Relaxed crystal structures

Li4ZnTeO6 (C2), relaxed in HSE06:
{"group": "C2", "cell": {"a": 5.199, "b": 8.924, "c": 5.146, "beta": 110.49}, "sites": [["Te", "2a", 0, 0, 0], ["Zn", "2a", 0, 0.3343, 0], ["Li", "2a", 0, 0.6664, 0], ["Li", "2b", 0, 0.1642, 0.5], ["Li", "2b", 0, 0.5044, 0.5], ["Li", "2b", 0, 0.8309, 0.5], ["O", "4c", 0.2275, -0.0013, 0.7767], ["O", "4c", 0.2674, 0.3495, 0.766], ["O", "4c", 0.2753, 0.654, 0.7653]]}

Li6Zn4Si3O13 (P63), relaxed in HSE06:
{"group": "P6_3", "cell": {"a": 11.186, "c": 4.991}, "sites": [["Zn", "2b", "2/3", "1/3", 0], ["Zn", "6c", 0.4758, 0.2795, 0.489], ["Si", "6c", 0.3538, 0.0985, -0.0061], ["Li", "6c", 0.177, 0.0476, 0.4864], ["Li", "6c", 0.4094, 0.9766, 0.4904], ["O", "2b", "2/3", "1/3", 0.3941], ["O", "6c", 0.2038, 0.0573, 0.8833], ["O", "6c", 0.3627, 0.1014, 0.3211], ["O", "6c", 0.4722, 0.2568, 0.8877], ["O", "6c", 0.4076, 0.9941, 0.8857]]}

Li4ZnTeO6 (C2/m), relaxed in HSE06:
{"group": "C2/m", "cell": {"a": 5.095, "b": 8.951, "c": 5.075, "beta": 108.62}, "sites": [["Te", "2a", 0, 0, 0], ["Li", "4g", 0, 0.3335, 0], ["Li", "4h", 0, 0.1652, 0.5], ["Zn", "2d", 0, 0.5, 0.5], ["O", "4i", 0.2326, 0, 0.7708], ["O", "8j", 0.2692, 0.3498, 0.7634]]}

Na4ZnTeO6 (C2/m), relaxed in HSE06:
{"group": "C2/m", "cell": {"a": 5.733, "b": 9.793, "c": 5.701, "beta": 116.68}, "sites": [["Te", "2a", 0, 0, 0], ["Na", "4g", 0, 0.333, 0], ["Na", "4h", 0, 0.1713, 0.5], ["Zn", "2d", 0, 0.5, 0.5], ["O", "4i", 0.1936, 0, 0.8051], ["O", "8j", 0.2588, 0.3641, 0.7569]]}

Li4ZnTeO6 (Fddd), relaxed in HSE06:
{"group": "Fddd", "origin": 2, "cell": {"a": 5.935, "b": 8.258, "c": 17.907}, "sites": [["Te", "8a", 0.125, 0.125, 0.125], ["Zn", "8b", 0.125, 0.125, 0.625], ["Li", "16g", 0.125, 0.125, 0.2915], ["Li", "16g", 0.125, 0.125, 0.4572], ["O", "16f", 0.125, 0.356, 0.125], ["O", "32h", 0.3586, 0.1274, 0.2001]]}

Li4ZnWO6 (C2/m), relaxed in HSE06:
{"group": "C2/m", "cell": {"a": 5.012, "b": 8.956, "c": 4.99, "beta": 107.15}, "sites": [["W", "2a", 0, 0, 0], ["Li", "4g", 0, 0.3292, 0], ["Li", "4h", 0, 0.1736, 0.5], ["Zn", "2d", 0, 0.5, 0.5], ["O", "4i", 0.2382, 0, 0.7668], ["O", "8j", 0.2725, 0.3481, 0.7669]]}

Na2Li2ZnTeO6 (Fddd), relaxed in HSE06:
{"group": "Fddd", "origin": 2, "cell": {"a": 6, "b": 8.729, "c": 19.233}, "sites": [["Te", "8a", 0.125, 0.125, 0.125], ["Zn", "8b", 0.125, 0.125, 0.625], ["Li", "16g", 0.125, 0.125, 0.3052], ["Na", "16g", 0.125, 0.125, 0.4663], ["O", "16f", 0.125, 0.3445, 0.125], ["O", "32h", 0.3618, 0.1147, 0.1939]]}

Na2Li2ZnTeO6 (Fddd), relaxed in r2SCAN:
{"group": "Fddd", "origin": 2, "cell": {"a": 6.051, "b": 8.57, "c": 20.122}, "sites": [["Te", "8a", 0.125, 0.125, 0.125], ["Zn", "8b", 0.125, 0.125, 0.625], ["Na", "16g", 0.125, 0.125, 0.2855], ["Li", "16g", 0.125, 0.125, 0.4375], ["O", "16f", 0.125, 0.3511, 0.125], ["O", "32h", 0.3598, 0.138, 0.1913]]}

Na2Li2ZnTeO6 (C2/m), relaxed in r2SCAN:
{"group": "C2/m", "cell": {"a": 5.217, "b": 9.446, "c": 5.4, "beta": 111.18}, "sites": [["Te", "2a", 0, 0, 0], ["Li", "4g", 0, 0.3488, 0], ["Na", "4h", 0, 0.1786, 0.5], ["Zn", "2d", 0, 0.5, 0.5], ["O", "4i", 0.2281, 0, 0.7885], ["O", "8j", 0.2535, 0.3584, 0.7709]]}

Na2Li2ZnTeO6 (Fddd), relaxed in HSE06:
{"group": "Fddd", "origin": 2, "cell": {"a": 6.071, "b": 8.531, "c": 20.496}, "sites": [["Te", "8a", 0.125, 0.125, 0.125], ["Zn", "8b", 0.125, 0.125, 0.625], ["Na", "16g", 0.125, 0.125, 0.2847], ["Li", "16g", 0.125, 0.125, 0.4338], ["O", "16f", 0.125, 0.3512, 0.125], ["O", "32h", 0.3568, 0.1384, 0.1897]]}

Li4ZnTeO6 (Fdd2), relaxed in HSE06:
{"group": "Fdd2", "cell": {"a": 5.878, "b": 8.544, "c": 17.796}, "sites": [["Te", "8a", 0, 0, 0], ["Zn", "8a", 0, 0, 0.1675], ["Li", "8a", 0, 0, 0.3357], ["Li", "8a", 0, 0, 0.5028], ["Li", "8a", 0, 0, 0.6658], ["Li", "8a", 0, 0, 0.8313], ["O", "16b", 0.0008, 0.2242, -0.0007], ["O", "16b", 0.2307, -0.0026, 0.0771], ["O", "16b", 0.2348, -0.0009, 0.9247]]}

Li4ZnTeO6 (C2/c), relaxed in HSE06:
{"group": "C2/c", "cell": {"a": 5.201, "b": 8.922, "c": 10.294, "beta": 110.58}, "sites": [["Te", "4e", 0, -0.0014, 0.25], ["Zn", "4e", 0, 0.3322, 0.25], ["Li", "4e", 0, 0.6645, 0.25], ["Li", "4b", 0, 0.5, 0], ["Li", "8f", 0.0095, 0.1663, 0.0018], ["O", "8f", 0.2274, 0.9968, 0.1384], ["O", "8f", 0.2672, 0.3477, 0.1326], ["O", "8f", 0.2753, 0.6521, 0.1328]]}
